Relaxed structures from a DFT study of interstitial Na at the prismatic stacking fault on (11-20) in ZnO (P63mc)

They can include metastable forms and reference structures, such as a clean host or a free molecule. Learned potentials proposed many of the starting structures, and made any amorphous part.

A guest at one site (NaO120Zn120, charge +1), relaxed in r2SCAN:
241
Lattice="10.4233 0 0 0 11.2085 0 -2.6058 0 24.4823" pbc="T T T"
Zn 0.026 0.935 0.687
O 3.26 0.933 0.696
Zn 5.239 0.934 0.695
O 8.471 0.933 0.698
O 0.654 4.671 0.696
Zn 2.633 4.67 0.696
O 5.866 4.67 0.703
Zn 7.844 4.668 0.699
Zn 0.026 6.538 0.689
O 3.261 6.536 0.696
Zn 5.239 6.537 0.695
O 8.472 6.536 0.699
O 0.654 10.276 0.696
Zn 2.632 10.275 0.694
O 5.866 10.275 0.7
Zn 7.844 10.274 0.695
O 0.651 1.869 2.31
Zn 2.629 1.868 2.307
O 5.862 1.867 2.319
Zn 7.84 1.866 2.31
Zn 0.022 3.736 2.305
O 3.257 3.735 2.317
Zn 5.236 3.735 2.314
O 8.467 3.735 2.325
O 0.652 7.473 2.31
Zn 2.63 7.471 2.305
O 5.863 7.47 2.318
Zn 7.841 7.47 2.311
Zn 0.023 9.339 2.305
O 3.257 9.338 2.315
Zn 5.235 9.338 2.309
O 8.468 9.338 2.317
Zn 0.015 0.929 3.911
O 3.251 0.932 3.931
Zn 5.229 0.928 3.924
O 8.461 0.931 3.937
O 0.646 4.669 3.931
Zn 2.626 4.67 3.925
O 5.858 4.666 3.943
Zn 7.835 4.668 3.936
Zn 0.018 6.537 3.913
O 3.252 6.536 3.929
Zn 5.23 6.534 3.924
O 8.464 6.535 3.937
O 0.645 10.272 3.932
Zn 2.624 10.273 3.921
O 5.857 10.27 3.936
Zn 7.834 10.27 3.924
O 0.64 1.862 5.541
Zn 2.619 1.869 5.534
Zn 7.821 1.868 5.539
Zn 0.007 3.724 5.524
Zn 5.226 3.729 5.548
O 0.639 7.471 5.543
Zn 2.619 7.474 5.534
Zn 7.826 7.467 5.542
Zn 0.011 9.338 5.537
Zn 5.22 9.332 5.541
O 5.846 1.86 5.556
O 3.248 3.735 5.553
O 8.454 3.735 5.573
O 5.85 7.465 5.556
O 3.241 9.342 5.552
O 8.457 9.336 5.555
Zn -0.007 0.929 7.128
Zn -0.011 6.511 7.118
Zn 2.607 10.287 7.15
Zn 7.814 10.292 7.142
O 3.229 0.945 7.17
Zn 5.206 0.925 7.158
O 8.443 0.95 7.178
O 5.844 4.643 7.192
Zn 7.819 4.65 7.188
O 0.637 4.653 7.155
Zn 2.618 4.674 7.152
O 3.245 6.534 7.154
Zn 5.22 6.513 7.151
O 8.439 6.523 7.176
O 0.626 10.27 7.178
O 5.841 10.27 7.167
Zn 0.005 9.261 8.746
O 0.608 1.858 8.786
Zn 2.599 1.873 8.786
O 5.833 1.857 8.796
Zn 7.803 1.861 8.797
O 3.198 3.75 8.809
Zn 5.178 3.719 8.803
Zn 0.035 3.761 8.764
O 0.635 7.411 8.753
Zn 2.611 7.466 8.76
O 5.84 7.459 8.778
Zn 7.809 7.5 8.763
O 3.237 9.332 8.765
Zn 5.212 9.326 8.773
O 8.458 9.358 8.769
O 8.467 3.736 8.86
Zn 0.054 0.674 10.191
Zn 7.755 4.784 10.333
Zn 5.196 0.944 10.373
O 3.226 0.956 10.373
O 8.5 0.978 10.408
Zn 2.571 4.641 10.408
O 5.822 4.629 10.392
Zn 0.005 6.574 10.362
O 3.232 6.601 10.38
Zn 5.198 6.594 10.377
O 8.458 6.662 10.399
O 0.673 10.057 10.41
Zn 2.658 10.178 10.389
O 5.848 10.197 10.392
Zn 7.811 10.203 10.371
O 0.582 4.577 10.478
Na -0.869 2.802 11.321
O 0.582 1.028 12.163
Zn 2.571 0.964 12.234
O 5.822 0.976 12.25
O 8.5 4.627 12.233
O 5.848 6.617 12.249
O 0.673 6.756 12.231
O 8.458 10.152 12.242
Zn 7.755 0.821 12.309
O 3.226 4.649 12.269
Zn 5.196 4.661 12.269
Zn 2.659 6.636 12.253
Zn 7.811 6.61 12.27
Zn 0.005 10.239 12.279
O 3.232 10.213 12.262
Zn 5.197 10.22 12.265
Zn 0.054 4.931 12.45
O 3.198 1.855 13.833
Zn 5.178 1.886 13.839
O 8.467 1.869 13.781
O 5.833 3.748 13.846
Zn 7.803 3.744 13.844
Zn 0.035 1.844 13.877
O 0.608 3.747 13.855
Zn 2.599 3.732 13.856
O 3.237 7.481 13.877
Zn 5.212 7.487 13.869
O 8.458 7.455 13.872
Zn 0.005 7.553 13.896
Zn 2.611 9.348 13.882
Zn 7.809 9.314 13.879
O 0.635 9.403 13.889
O 5.84 9.355 13.864
O 5.844 0.963 15.45
Zn 2.619 0.931 15.491
O 0.638 0.952 15.486
Zn 7.819 0.955 15.453
Zn -0.007 4.677 15.513
O 3.229 4.66 15.472
Zn 5.206 4.68 15.484
O 8.443 4.656 15.463
O 0.627 6.544 15.463
Zn 2.607 6.527 15.492
O 5.841 6.544 15.475
Zn 7.814 6.522 15.499
Zn -0.011 10.303 15.523
O 3.245 10.28 15.488
Zn 5.22 10.301 15.491
O 8.439 10.29 15.465
Zn 0.007 1.881 17.117
O 3.248 1.871 17.089
Zn 5.226 1.876 17.094
O 8.454 1.87 17.068
O 0.64 3.743 17.1
Zn 2.62 3.737 17.108
O 5.846 3.745 17.086
Zn 7.821 3.737 17.102
Zn 0.011 7.476 17.104
O 3.241 7.471 17.09
Zn 5.22 7.482 17.101
O 8.457 7.478 17.085
O 0.639 9.343 17.098
Zn 2.619 9.34 17.108
O 5.85 9.349 17.087
Zn 7.826 9.347 17.099
O 0.646 0.936 18.709
Zn 2.626 0.936 18.718
O 5.858 0.939 18.7
Zn 7.835 0.938 18.705
O -1.962 4.675 18.703
Zn 0.016 4.677 18.729
O 3.251 4.674 18.712
Zn 5.229 4.677 18.718
O 0.645 6.542 18.708
Zn 2.624 6.541 18.721
O 5.857 6.545 18.706
Zn 7.834 6.544 18.716
O -1.959 10.279 18.704
Zn 0.018 10.277 18.727
O 3.252 10.277 18.713
Zn 5.23 10.28 18.718
O -1.956 1.871 20.315
Zn 0.023 1.87 20.335
O 3.257 1.871 20.326
Zn 5.236 1.871 20.328
O 0.651 3.737 20.329
Zn 2.63 3.738 20.336
O 5.862 3.739 20.325
Zn 7.839 3.739 20.33
O -1.955 7.477 20.323
Zn 0.023 7.475 20.335
O 3.257 7.475 20.328
Zn 5.235 7.476 20.333
O 0.652 9.341 20.33
Zn 2.63 9.343 20.337
O 5.863 9.344 20.325
Zn 7.84 9.345 20.33
O 0.655 0.934 21.944
Zn 2.633 0.936 21.948
O 5.866 0.936 21.941
Zn 7.844 0.938 21.94
O -1.952 4.673 21.941
O 3.26 4.672 21.948
Zn 5.238 4.671 21.949
O 0.655 6.538 21.944
Zn 2.633 6.539 21.949
O 5.866 6.539 21.944
Zn 7.843 6.541 21.944
O -1.952 10.279 21.941
O 3.261 10.278 21.947
Zn 5.239 10.277 21.948
Zn 0.026 4.671 21.951
Zn 0.026 10.276 21.951
O -1.951 1.87 23.556
Zn 0.028 1.869 23.562
O 3.262 1.87 23.563
Zn 5.239 1.868 23.561
O 0.656 3.735 23.564
Zn 2.634 3.737 23.566
O 5.867 3.736 23.565
Zn 7.844 3.738 23.559
O -1.95 7.475 23.559
Zn 0.028 7.473 23.562
O 3.262 7.474 23.564
Zn 5.24 7.472 23.563
O 0.656 9.34 23.563
Zn 2.634 9.341 23.564
O 5.867 9.34 23.562
Zn 7.845 9.342 23.559

A guest at one site (NaO120Zn120, charge +1), relaxed in r2SCAN:
241
Lattice="10.4233 0 0 0 11.2085 0 -2.6058 0 24.4823" pbc="T T T"
Zn 0.018 0.932 0.684
O 3.251 0.928 0.691
Zn 5.229 0.929 0.687
O 8.462 0.931 0.695
O 0.645 4.67 0.687
Zn 2.624 4.666 0.684
O 5.857 4.665 0.697
Zn 7.834 4.668 0.687
Zn 0.017 6.537 0.682
O 3.252 6.533 0.691
Zn 5.23 6.534 0.69
O 8.462 6.537 0.702
O 0.646 10.274 0.687
Zn 2.625 10.269 0.684
O 5.857 10.269 0.696
Zn 7.835 10.271 0.687
O 0.639 1.866 2.311
Zn 2.618 1.86 2.3
O 5.851 1.858 2.317
Zn 7.829 1.865 2.303
Zn 0.01 3.732 2.289
O 3.246 3.727 2.307
Zn 5.223 3.726 2.302
O 8.455 3.735 2.317
O 0.64 7.472 2.308
Zn 2.62 7.465 2.301
O 5.852 7.464 2.32
Zn 7.83 7.471 2.312
Zn 0.013 9.34 2.292
O 3.246 9.332 2.307
Zn 5.224 9.332 2.303
O 8.458 9.339 2.315
Zn 0.007 0.936 3.918
O 3.236 0.923 3.928
Zn 5.213 0.919 3.92
O 8.451 0.937 3.938
O 0.633 4.668 3.917
Zn 2.613 4.658 3.914
O 5.841 4.656 3.936
Zn 7.817 4.676 3.917
Zn 0.003 6.531 3.904
O 3.241 6.524 3.926
Zn 5.219 6.525 3.924
O 0.632 10.276 3.921
Zn 2.612 10.264 3.915
O 5.845 10.26 3.937
Zn 7.822 10.275 3.918
O 8.448 6.544 3.953
Zn 2.6 1.849 5.538
Zn 7.813 1.898 5.523
Zn -0.012 3.738 5.507
O 3.226 3.717 5.541
Zn 5.203 3.712 5.534
O 0.623 7.467 5.537
Zn 2.606 7.454 5.531
Zn -0.015 9.329 5.505
O 3.238 9.314 5.531
Zn 5.212 9.307 5.531
O 5.839 1.847 5.554
O 0.617 1.869 5.562
O 8.436 3.767 5.564
O 5.844 7.438 5.57
Zn 7.82 7.469 5.564
O 8.432 9.345 5.56
Zn -0.005 0.867 7.135
Zn 5.202 0.9 7.149
O 0.637 4.684 7.143
Zn 0.017 6.567 7.142
O 0.661 10.238 7.128
Zn 7.754 10.327 7.129
O 3.23 0.901 7.151
O 8.444 0.965 7.157
Zn 2.63 4.647 7.157
O 5.791 4.628 7.189
Zn 7.758 4.687 7.17
O 3.197 6.526 7.172
Zn 5.171 6.503 7.159
O 8.447 6.557 7.245
Zn 2.643 10.233 7.153
O 5.79 10.225 7.185
Zn 0.037 3.546 8.558
Zn 7.785 7.627 8.726
Zn -0.015 9.394 8.711
O 8.453 9.499 8.744
O 0.601 1.708 8.806
Zn 2.581 1.77 8.792
O 5.889 1.794 8.783
Zn 7.875 1.853 8.762
Zn 5.17 3.648 8.789
O 3.196 3.656 8.774
O 8.495 3.833 8.77
Zn 2.51 7.404 8.81
O 5.843 7.407 8.792
O 3.199 9.269 8.79
Zn 5.169 9.281 8.81
O 0.526 7.408 8.863
Na -0.911 5.669 9.752
Zn 5.256 0.849 10.345
O 3.222 6.441 10.338
Zn 5.209 6.438 10.337
O 3.268 0.867 10.355
O 5.858 4.444 10.432
Zn 2.533 4.485 10.405
Zn 2.601 10.131 10.421
O 5.89 10.078 10.434
O 0.605 3.974 10.502
O 8.483 7.548 10.643
Zn 7.784 9.551 10.602
O 0.677 9.658 10.566
O 8.43 1.891 10.664
Zn -0.001 1.976 10.693
Zn 7.661 3.744 10.651
Zn 0.066 7.827 10.842
O 8.466 4.734 12.147
Zn 2.692 0.948 12.242
O 5.801 0.957 12.237
O 0.695 1.062 12.234
Zn 2.664 6.524 12.231
O 0.656 6.611 12.209
O 5.789 6.552 12.219
Zn 7.749 6.607 12.213
O 8.462 10.326 12.238
Zn 7.759 0.968 12.257
O 3.204 4.557 12.261
Zn 5.161 4.604 12.288
Zn 0.034 4.709 12.257
O 3.241 10.188 12.279
Zn 5.198 10.21 12.291
Zn 0.009 10.426 12.255
O 8.45 1.902 13.846
O 5.88 3.735 13.846
Zn 7.861 3.784 13.815
O 3.218 7.443 13.828
Zn 5.2 7.472 13.837
O 8.444 7.477 13.837
O 0.591 9.379 13.821
O 3.239 1.848 13.853
Zn -0.003 1.904 13.888
Zn 5.218 1.877 13.853
Zn 2.576 3.699 13.883
O 0.601 3.78 13.858
Zn -0.008 7.496 13.875
Zn 2.566 9.307 13.865
O 5.872 9.323 13.859
Zn 7.851 9.353 13.856
O 0.639 0.946 15.466
Zn 2.618 0.906 15.482
O 5.842 0.933 15.46
Zn 7.819 0.955 15.469
Zn -0.004 4.7 15.503
O 3.244 4.652 15.466
Zn 5.223 4.671 15.473
O 8.446 4.691 15.451
Zn 2.617 6.517 15.476
O 5.833 6.542 15.452
O 0.638 6.56 15.463
Zn 7.809 6.557 15.468
O 3.238 10.247 15.461
Zn 0.002 10.29 15.482
Zn 5.217 10.273 15.474
O 8.45 10.295 15.465
Zn 0.013 1.875 17.098
O 3.246 1.858 17.08
Zn 5.225 1.866 17.09
O 8.459 1.879 17.08
O 0.642 3.742 17.084
Zn 2.622 3.726 17.098
O 5.851 3.735 17.078
Zn 7.829 3.745 17.079
Zn 0.009 7.483 17.098
O 3.244 7.462 17.077
Zn 5.223 7.472 17.087
O 8.454 7.482 17.076
O 0.64 9.348 17.079
Zn 2.619 9.33 17.097
O 5.849 9.34 17.081
Zn 7.827 9.351 17.088
O 0.646 0.936 18.701
Zn 2.625 0.93 18.71
O 5.857 0.933 18.7
Zn 7.835 0.94 18.704
O -1.962 4.675 18.692
Zn 0.016 4.673 18.712
O 3.252 4.667 18.703
Zn 5.23 4.669 18.706
O 0.645 6.54 18.699
Zn 2.624 6.534 18.708
O 5.856 6.538 18.697
Zn 7.834 6.543 18.702
O -1.961 10.28 18.699
Zn 0.017 10.278 18.709
O 3.251 10.27 18.702
Zn 5.23 10.274 18.708
O -1.957 1.871 20.317
Zn 0.021 1.868 20.325
O 3.255 1.866 20.321
Zn 5.233 1.867 20.323
O 0.649 3.735 20.319
Zn 2.627 3.734 20.326
O 5.86 3.735 20.318
Zn 7.839 3.739 20.316
O -1.958 7.474 20.315
Zn 0.02 7.472 20.324
O 3.254 7.469 20.319
Zn 5.233 7.47 20.322
O 0.649 9.339 20.317
Zn 2.627 9.337 20.325
O 5.86 9.338 20.319
Zn 7.838 9.342 20.319
O 0.65 0.931 21.937
Zn 2.629 0.931 21.94
O 5.861 0.932 21.938
Zn 7.84 0.935 21.935
O -1.957 4.671 21.933
Zn 0.022 4.669 21.938
O 3.256 4.668 21.94
Zn 5.234 4.668 21.938
O 0.65 6.536 21.937
Zn 2.629 6.536 21.94
O 5.86 6.537 21.939
Zn 7.839 6.539 21.934
O -1.956 10.276 21.935
Zn 0.022 10.273 21.937
O 3.256 10.272 21.94
Zn 5.234 10.272 21.939
Zn 7.838 3.736 23.547
Zn 7.838 9.34 23.548
O -1.958 1.868 23.555
Zn 0.021 1.865 23.553
O 3.255 1.865 23.559
Zn 5.233 1.866 23.554
O 0.649 3.732 23.555
Zn 2.627 3.733 23.555
O 5.86 3.734 23.558
O -1.957 7.472 23.554
Zn 0.021 7.469 23.553
O 3.255 7.468 23.56
Zn 5.233 7.469 23.557
O 0.649 9.336 23.554
Zn 2.627 9.336 23.555
O 5.86 9.337 23.558

A guest at one site (NaO120Zn120, charge +1), relaxed in r2SCAN:
241
Lattice="10.4233 0 0 0 11.2085 0 -2.6058 0 24.4823" pbc="T T T"
Zn 0.012 0.936 0.688
O 3.247 0.933 0.688
Zn 5.225 0.938 0.685
O 8.458 0.939 0.697
O 0.639 4.671 0.703
Zn 2.618 4.67 0.683
O 5.853 4.675 0.693
Zn 7.831 4.674 0.692
Zn 0.012 6.539 0.688
O 3.246 6.537 0.688
Zn 5.225 6.542 0.685
O 8.457 6.542 0.698
O 0.64 10.276 0.697
Zn 2.618 10.275 0.685
O 5.852 10.279 0.692
Zn 7.83 10.279 0.689
O 0.636 1.869 2.316
Zn 2.614 1.868 2.294
O 5.847 1.875 2.309
Zn 7.824 1.875 2.305
Zn 0.007 3.736 2.314
O 3.241 3.736 2.309
Zn 5.221 3.743 2.302
O 8.453 3.743 2.322
O 0.633 7.472 2.318
Zn 2.611 7.476 2.29
O 5.846 7.481 2.308
Zn 7.824 7.481 2.303
Zn 0.006 9.342 2.304
O 3.24 9.341 2.312
Zn 5.219 9.348 2.302
O 8.452 9.349 2.318
Zn 0 0.932 3.919
O 3.233 0.931 3.922
Zn 5.213 0.943 3.917
O 8.446 0.947 3.938
Zn 2.604 4.676 3.906
O 5.842 4.683 3.927
Zn 7.82 4.682 3.925
Zn -0.005 6.531 3.918
O 3.234 6.54 3.918
Zn 5.214 6.55 3.915
O 8.442 6.552 3.937
O 0.629 10.27 3.939
Zn 2.608 10.271 3.919
O 5.837 10.284 3.929
Zn 7.814 10.288 3.921
O 0.626 4.664 3.954
Zn 2.587 1.878 5.506
O 5.839 1.893 5.532
Zn 7.813 1.9 5.532
O 3.224 3.74 5.538
Zn 5.207 3.753 5.532
Zn 2.589 7.469 5.508
O 5.827 7.49 5.542
Zn 7.804 7.495 5.535
Zn -0.009 9.309 5.524
Zn 5.201 9.358 5.539
O 0.61 1.862 5.561
Zn -0.002 3.738 5.565
O 8.445 3.769 5.571
O 0.613 7.44 5.565
O 3.218 9.338 5.563
O 8.44 9.36 5.555
Zn -0.068 0.88 7.13
O 3.262 0.969 7.129
Zn 2.617 4.64 7.143
O 3.238 6.522 7.145
Zn 2.596 10.339 7.136
Zn 5.244 0.973 7.154
O 8.391 0.981 7.186
O 0.625 4.65 7.246
O 5.798 4.681 7.173
Zn 7.772 4.704 7.16
Zn -0.065 6.519 7.171
Zn 5.231 6.56 7.158
O 8.392 6.578 7.19
O 0.622 10.242 7.159
O 5.831 10.306 7.152
Zn 7.803 10.307 7.15
Zn 2.638 7.66 8.559
O 0.63 1.708 8.745
Zn 2.586 1.812 8.712
Zn -0.037 3.579 8.727
O 5.799 1.938 8.792
Zn 7.77 1.925 8.811
Zn 5.111 3.803 8.811
O 8.444 3.8 8.794
O 0.672 7.374 8.771
O 5.797 7.55 8.775
Zn 7.771 7.558 8.791
Zn 0.053 9.354 8.764
Zn 5.182 9.437 8.793
O 8.49 9.412 8.785
O 3.202 9.498 8.807
O 3.126 3.799 8.864
Na 1.689 5.538 9.753
O 5.823 4.766 10.339
Zn 7.81 4.769 10.338
Zn 7.857 10.358 10.346
Zn 5.202 1.076 10.422
O 8.491 1.128 10.435
Zn 5.134 6.722 10.406
O 8.459 6.763 10.433
O 5.869 10.34 10.356
O 3.206 7.232 10.504
O 3.277 1.549 10.567
Zn -0.039 1.655 10.604
O 0.66 3.658 10.644
Zn -0.161 7.463 10.652
Zn 2.599 9.231 10.694
O 0.608 9.315 10.666
Zn 2.667 3.379 10.843
O 0.643 6.472 12.148
O 0.64 0.88 12.239
Zn -0.074 4.599 12.214
O 3.257 4.596 12.21
Zn 5.265 4.683 12.232
O 8.39 4.655 12.22
O 3.295 10.144 12.236
O 8.402 10.249 12.239
Zn 5.293 10.258 12.244
Zn 2.609 0.78 12.256
O 5.842 1.018 12.28
Zn 7.798 0.997 12.292
Zn 2.634 6.498 12.258
O 5.805 6.649 12.263
Zn 7.762 6.602 12.289
Zn -0.064 10.238 12.258
O 3.191 1.828 13.822
O 0.621 3.729 13.838
Zn 7.801 3.734 13.838
O 5.819 3.764 13.829
Zn 0.038 7.422 13.816
O 8.48 7.472 13.848
O 0.627 9.304 13.848
Zn 0.028 1.854 13.857
Zn 5.166 1.9 13.866
O 8.473 1.884 13.86
Zn 2.593 3.711 13.876
O 3.201 7.426 13.859
Zn 5.176 7.507 13.884
Zn 2.598 9.303 13.889
Zn 7.818 9.329 13.854
O 5.839 9.359 13.854
O 0.627 0.911 15.467
Zn 2.602 0.917 15.484
Zn 7.817 0.933 15.475
O 5.838 0.959 15.462
Zn -0.014 4.65 15.469
O 3.238 4.647 15.465
Zn 5.217 4.69 15.477
O 8.433 4.665 15.454
O 0.623 6.515 15.453
Zn 2.596 6.507 15.504
Zn 7.823 6.536 15.474
O 5.844 6.555 15.467
Zn -0.004 10.251 15.471
O 3.24 10.261 15.467
Zn 5.218 10.301 15.483
O 8.443 10.274 15.461
Zn 0.004 1.856 17.089
O 3.24 1.859 17.08
Zn 5.219 1.876 17.099
O 8.45 1.867 17.082
O 0.631 3.725 17.077
Zn 2.609 3.724 17.099
O 5.844 3.745 17.078
Zn 7.823 3.734 17.089
Zn 0.005 7.462 17.08
O 3.242 7.464 17.085
Zn 5.222 7.481 17.099
O 8.452 7.472 17.079
O 0.636 9.328 17.081
Zn 2.613 9.332 17.099
O 5.846 9.349 17.081
Zn 7.825 9.341 17.091
O 0.639 0.927 18.7
Zn 2.617 0.929 18.71
O 5.851 0.937 18.704
Zn 7.83 0.933 18.709
O -1.968 4.669 18.698
Zn 0.011 4.664 18.703
O 3.245 4.667 18.7
Zn 5.224 4.673 18.709
O 0.638 6.532 18.693
Zn 2.616 6.534 18.714
O 5.852 6.541 18.704
Zn 7.83 6.538 18.707
O -1.966 10.274 18.701
Zn 0.012 10.267 18.705
O 3.247 10.271 18.703
Zn 5.225 10.278 18.711
O -1.963 1.869 20.32
Zn 0.015 1.865 20.32
O 3.249 1.868 20.319
Zn 5.227 1.87 20.327
O 0.642 3.733 20.317
Zn 2.621 3.735 20.325
O 5.854 3.738 20.32
Zn 7.833 3.737 20.323
O -1.963 7.472 20.319
Zn 0.016 7.468 20.317
O 3.249 7.472 20.32
Zn 5.228 7.474 20.327
O 0.643 9.336 20.319
Zn 2.621 9.339 20.326
O 5.855 9.341 20.322
Zn 7.834 9.34 20.324
O 0.644 0.932 21.936
Zn 2.623 0.935 21.939
O 5.856 0.936 21.941
Zn 7.834 0.935 21.94
O -1.962 4.671 21.941
Zn 0.016 4.668 21.935
O 3.251 4.671 21.938
Zn 5.229 4.671 21.941
O 0.644 6.536 21.934
Zn 2.622 6.539 21.94
O 5.856 6.539 21.941
Zn 7.834 6.539 21.939
O -1.962 10.276 21.94
Zn 0.017 10.273 21.936
O 3.251 10.276 21.938
Zn 5.229 10.276 21.941
Zn 0.015 1.868 23.549
Zn 0.015 7.472 23.548
O -1.963 1.871 23.559
O 3.25 1.872 23.555
Zn 5.228 1.871 23.556
O 0.643 3.736 23.555
Zn 2.622 3.739 23.554
O 5.855 3.739 23.562
Zn 7.834 3.739 23.559
O -1.963 7.473 23.559
O 3.249 7.475 23.556
Zn 5.228 7.475 23.556
O 0.643 9.339 23.556
Zn 2.621 9.343 23.554
O 5.855 9.343 23.56
Zn 7.833 9.342 23.555
